Relaxed surfaces of GaAl5Ag10F28 (P4/m)

Miller indices refer to the conventional cell with roughly a = 7.0 Å, c = 11.2 Å. A slab's termination, or an adsorbate's site, needn't be the most stable one. Unless it was free, the lattice is the bulk crystal's, which may come from another functional.

A (001) slab (10 Ag, 5 Al, 28 F and 1 Ga atoms), relaxed in r2SCAN+rVV10 with the first 24 atoms held:
44
Lattice="6.9786 0 0 0 6.9786 0 0 0 25.5567" pbc="T T F"
Ag 1.685 2.172 6.345
Ag 5.294 4.806 6.345
F 3.489 3.489 6.946
F 6.652 2.281 7.443
F 0.326 4.698 7.443
F 2.229 0.264 7.457
F 4.749 6.715 7.457
Ag 0 0 8.713
Al 3.489 0 8.698
F 3.968 1.761 8.74
Al 0 3.489 8.735
F 3.01 5.217 8.74
F 1.754 2.983 8.761
Al 3.489 3.489 8.767
F 5.225 3.996 8.761
F 2.248 0.324 9.986
F 6.654 2.248 9.986
F 0.324 4.731 9.986
F 4.731 6.654 9.986
F 3.489 3.489 10.528
Ag 4.938 1.473 11.514
Ag 1.473 2.041 11.514
Ag 5.505 4.938 11.514
Ag 2.041 5.505 11.514
F 0 0 12.362
F 3.118 1.237 13.063
F 5.743 3.136 13.077
F 1.236 3.843 13.077
F 3.861 5.741 13.063
Ga 0 0 14.222
F 5.198 0.613 14.249
F 1.781 6.366 14.249
Al 3.489 0 14.302
F 0.58 1.769 14.286
F 6.398 5.21 14.286
Al 0 3.489 14.362
Ag 3.489 3.489 14.351
F 3.108 1.184 15.606
F 5.733 3.166 15.603
F 1.245 3.813 15.603
F 3.87 5.794 15.606
F 0 0 16.136
Ag 5.129 1.26 16.709
Ag 1.849 5.718 16.709

A (001) slab with CO added as an adsorbate (10 Ag, 5 Al, 1 C, 28 F, 1 Ga and 1 O atoms), relaxed in r2SCAN+rVV10 with the first 24 atoms held:
46
Lattice="6.9786 0 0 0 6.9786 0 0 0 25.5567" pbc="T T F"
Ag 1.685 2.172 6.345
Ag 5.294 4.806 6.345
F 3.489 3.489 6.946
F 6.652 2.281 7.443
F 0.326 4.698 7.443
F 2.229 0.264 7.457
F 4.749 6.715 7.457
Ag 0 0 8.713
Al 3.489 0 8.698
F 3.968 1.761 8.74
Al 0 3.489 8.735
F 3.01 5.217 8.74
F 1.754 2.983 8.761
Al 3.489 3.489 8.767
F 5.225 3.996 8.761
F 2.248 0.324 9.986
F 6.654 2.248 9.986
F 0.324 4.731 9.986
F 4.731 6.654 9.986
F 3.489 3.489 10.528
Ag 4.938 1.473 11.514
Ag 1.473 2.041 11.514
Ag 5.505 4.938 11.514
Ag 2.041 5.505 11.514
F 0.068 0.152 12.364
F 3.908 6.026 12.885
F 5.906 3.106 13.016
F 1.381 3.831 13.122
F 3.157 1.452 13.186
F 6.46 5.259 14.09
Ga 0.059 0.06 14.218
F 1.842 6.443 14.236
Al 3.548 0.089 14.296
F 5.266 0.691 14.282
Al 0.073 3.558 14.345
Ag 3.608 3.602 14.254
F 0.634 1.832 14.466
F 3.931 5.71 15.398
F 5.76 3.31 15.555
F 1.231 4.023 15.636
F 3.221 1.118 15.72
F 0.035 6.859 16.105
Ag 5.333 1.418 16.707
Ag 1.936 5.721 16.812
C 3.119 6.483 18.202
O 3.987 0.138 18.576

A (001) slab with CO added as an adsorbate (10 Ag, 5 Al, 1 C, 28 F, 1 Ga and 1 O atoms), relaxed in r2SCAN+rVV10 with the first 24 atoms held:
46
Lattice="6.9786 0 0 0 6.9786 0 0 0 25.5567" pbc="T T F"
Ag 5.116 1.274 6.337
Ag 1.863 5.704 6.337
F 0 0 6.878
F 3.105 1.187 7.452
F 5.729 3.159 7.47
F 1.25 3.819 7.47
F 3.874 5.792 7.452
Al 0 3.489 8.708
Ag 3.489 3.489 8.718
Ga 0 0 8.78
Al 3.489 0 8.754
F 5.195 0.614 8.78
F 0.585 1.773 8.751
F 6.393 5.205 8.751
F 1.783 6.364 8.78
F 3.124 1.23 10.004
F 5.748 3.124 10.004
F 1.23 3.855 10.004
F 3.855 5.748 10.004
F 0 0 10.619
Ag 4.938 1.473 11.543
Ag 1.473 2.041 11.543
Ag 5.505 4.938 11.543
Ag 2.041 5.505 11.543
F 3.568 3.376 12.47
F 2.375 0.347 13.045
F 0.358 4.575 12.958
F 4.863 6.689 13.149
F 6.684 2.118 13.161
Al 3.542 3.461 14.246
F 3.053 5.19 14.152
F 1.815 2.943 14.272
Al 0.052 3.447 14.317
F 5.272 3.965 14.291
Ag 0.089 6.93 14.321
F 4.021 1.731 14.436
Al 3.547 6.94 14.362
F 0.383 4.771 15.465
F 2.255 0.184 15.578
F 6.751 2.337 15.692
F 4.721 6.546 15.663
F 3.51 3.605 16.057
Ag 1.854 2.104 16.71
Ag 5.351 4.8 16.821
C 6.524 4.017 18.215
O 0.415 3.387 18.588

A (001) slab (10 Ag, 5 Al, 28 F and 1 Ga atoms), relaxed in HSE06+D4 with the first 24 atoms held:
44
Lattice="6.9786 0 0 0 6.9786 0 0 0 25.5567" pbc="T T F"
Ag 1.685 2.172 6.345
Ag 5.294 4.806 6.345
F 3.489 3.489 6.946
F 6.652 2.281 7.443
F 0.326 4.698 7.443
F 2.229 0.264 7.457
F 4.749 6.715 7.457
Ag 0 0 8.713
Al 3.489 0 8.698
F 3.968 1.761 8.74
Al 0 3.489 8.735
F 3.01 5.217 8.74
F 1.754 2.983 8.761
Al 3.489 3.489 8.767
F 5.225 3.996 8.761
F 2.248 0.324 9.986
F 6.654 2.248 9.986
F 0.324 4.731 9.986
F 4.731 6.654 9.986
F 3.489 3.489 10.528
Ag 4.938 1.473 11.514
Ag 1.473 2.041 11.514
Ag 5.505 4.938 11.514
Ag 2.041 5.505 11.514
F 0 0 12.428
F 3.13 1.228 13.108
F 5.751 3.145 13.116
F 1.228 3.834 13.116
F 3.848 5.751 13.108
Ga 0 0 14.287
F 5.198 0.596 14.319
F 0.568 1.77 14.342
F 6.41 5.209 14.342
F 1.781 6.382 14.319
Al 3.489 0 14.358
Al 0 3.489 14.406
Ag 3.489 3.489 14.417
F 3.136 1.186 15.666
F 5.744 3.169 15.656
F 1.234 3.81 15.656
F 3.843 5.792 15.666
F 0 0 16.203
Ag 5.145 1.291 16.814
Ag 1.833 5.688 16.814

A (001) slab with CO added as an adsorbate (10 Ag, 5 Al, 1 C, 28 F, 1 Ga and 1 O atoms), relaxed in HSE06+D4 with the first 24 atoms held:
46
Lattice="6.9786 0 0 0 6.9786 0 0 0 25.5567" pbc="T T F"
Ag 1.685 2.172 6.345
Ag 5.294 4.806 6.345
F 3.489 3.489 6.946
F 6.652 2.281 7.443
F 0.326 4.698 7.443
F 2.229 0.264 7.457
F 4.749 6.715 7.457
Ag 0 0 8.713
Al 3.489 0 8.698
F 3.968 1.761 8.74
Al 0 3.489 8.735
F 3.01 5.217 8.74
F 1.754 2.983 8.761
Al 3.489 3.489 8.767
F 5.225 3.996 8.761
F 2.248 0.324 9.986
F 6.654 2.248 9.986
F 0.324 4.731 9.986
F 4.731 6.654 9.986
F 3.489 3.489 10.528
Ag 4.938 1.473 11.514
Ag 1.473 2.041 11.514
Ag 5.505 4.938 11.514
Ag 2.041 5.505 11.514
F 6.899 6.881 12.432
F 3.117 1.106 13.012
F 1.127 3.868 13.078
F 5.652 3.17 13.156
F 3.831 5.654 13.187
F 0.531 1.749 14.199
F 1.734 6.356 14.312
Ga 6.934 6.952 14.286
F 5.159 0.564 14.358
Ag 3.434 3.457 14.408
Al 6.941 3.455 14.392
Al 3.447 6.952 14.364
F 6.379 5.176 14.486
F 3.084 1.254 15.547
F 1.226 3.719 15.627
F 5.763 3.036 15.685
F 3.749 5.831 15.742
F 6.977 0.104 16.185
Ag 1.693 5.615 16.797
Ag 5.121 1.361 16.933
C 4.115 0.645 18.508
O 3.392 0.065 19.146
